Relaxed structures: Ba0.5Pb0.5ZrO3/BaSnO3 on LaInO3(001)

Each layer is strained to the substrate's lattice, and an alloy is one ordered cell. In a superlattice, the layers' middles were held while the interfaces relaxed.

Bulk Ba0.5Pb0.5ZrO3, strained in its (001) plane, started from a⁻a⁻c⁻ tilts (Ba0.5Pb0.5ZrO3), relaxed in r2SCAN:
{"group": "P2/c", "cell": {"a": 5.839, "b": 5.839, "c": 8.448, "beta": 90.24}, "sites": [["Ba", "2e", 0, 0.4979, 0.25], ["O", "2e", 0, 0.0193, 0.75], ["O", "2f", 0.5, 0.4607, 0.75], ["O", "4g", 0.2119, 0.2888, 0.0082], ["O", "4g", 0.2891, 0.2114, 0.489], ["Pb", "2f", 0.5, 0.0248, 0.75], ["Zr", "2a", 0, 0, 0], ["Zr", "2b", 0.5, 0.5, 0]]}

A superlattice of the two layers (18 Ba, 72 O, 6 Pb, 13 Sn and 11 Zr atoms), relaxed in r2SCAN:
120
Lattice="5.839 0 0 0 5.839 0 0 0 50.0754" pbc="T T T"
O 4.366 1.47 0.022
Sn 2.924 2.91 0.023
O 1.471 4.372 0.004
Zr 0.001 5.816 0.018
O 4.343 4.39 0.091
O 0.095 0.208 2.124
Pb 0.191 2.706 2.122
O 2.704 2.835 2.106
Ba 2.95 5.799 2.076
O 4.588 4.171 4.038
O 4.164 1.247 4.213
Zr 2.93 2.928 4.213
O 1.677 4.599 4.224
Zr 5.83 5.824 4.222
O 1.246 1.676 4.372
Ba 2.864 0.056 6.334
O 3.17 3.044 6.323
Pb 5.687 3.068 6.318
O 5.71 5.592 6.331
O 1.291 1.628 8.204
Zr 0 0 8.441
O 4.199 1.279 8.441
Zr 2.92 2.92 8.441
O 1.64 4.56 8.441
O 4.548 4.211 8.678
O 0.142 0.261 10.551
Pb 0.145 2.775 10.551
O 2.658 2.778 10.551
Ba 2.972 5.787 10.551
O 4.548 4.211 12.425
Zr 0 0 12.662
O 4.199 1.279 12.661
Zr 2.92 2.92 12.662
O 1.64 4.56 12.662
O 1.291 1.628 12.899
Ba 2.867 0.052 14.772
O 3.181 3.061 14.772
Pb 5.694 3.064 14.772
O 5.697 5.578 14.772
O 1.302 1.617 16.667
O 4.208 1.29 16.88
Zr 2.923 2.922 16.883
O 1.632 4.553 16.878
Zr 5.836 5.833 16.883
O 4.527 4.232 17.106
O 0.123 0.25 19.006
Pb 0.172 2.735 19.035
O 2.672 2.796 19.005
Ba 2.974 5.784 18.988
O 4.567 4.193 20.97
O 4.166 1.255 21.112
Zr 2.912 2.911 21.111
O 1.674 4.601 21.108
Zr 0.007 5.836 21.116
O 1.231 1.69 21.267
Ba 2.896 0.02 23.242
O 3.095 2.995 23.222
O 5.769 5.674 23.222
Pb 5.673 3.05 23.254
O 1.514 1.409 25.212
Sn 5.838 0.007 25.272
O 4.437 1.516 25.253
Sn 2.91 2.923 25.273
O 1.416 4.335 25.272
O 4.345 4.416 25.341
O 0.026 0.036 27.34
O 2.895 2.886 27.34
Ba 5.836 2.922 27.332
Ba 2.919 5.838 27.353
Sn 0.001 0.003 29.409
O 1.453 1.467 29.433
O 4.371 1.452 29.41
Sn 2.917 2.918 29.409
O 1.468 4.389 29.402
O 4.386 4.373 29.382
Ba 2.92 0 31.479
Ba -0.001 2.92 31.477
O 2.926 2.929 31.476
O 5.832 5.83 31.476
Sn 0 0 33.545
O 1.46 1.46 33.545
O 4.379 1.46 33.545
Sn 2.92 2.92 33.545
O 1.46 4.379 33.545
O 4.379 4.379 33.545
O 0 0 35.611
Ba 2.92 0 35.611
Ba 0 2.92 35.611
O 2.919 2.92 35.611
Sn 0 0 37.677
O 1.46 1.46 37.678
O 4.379 1.46 37.677
Sn 2.92 2.92 37.677
O 1.46 4.379 37.678
O 4.379 4.379 37.677
O 0 0 39.744
Ba 2.919 0 39.744
Ba 0 2.919 39.744
O 2.92 2.919 39.744
Sn 0.001 0 41.808
O 1.458 1.46 41.799
O 4.378 1.458 41.809
Sn 2.918 2.918 41.81
O 1.461 4.38 41.807
O 4.381 4.377 41.817
O 0.015 0.01 43.872
Ba 0 2.918 43.875
O 2.905 2.907 43.874
Ba 2.92 5.838 43.873
O 4.382 1.462 45.938
Sn 2.922 2.919 45.943
O 1.458 4.374 45.945
O 4.375 4.382 45.911
Sn 5.837 5.834 45.935
O 1.463 1.456 45.972
Ba 0.002 2.906 48.008
O 2.957 2.95 48.006
Ba 2.918 5.836 47.988
O 5.807 5.815 47.994
O 1.462 1.474 50.023
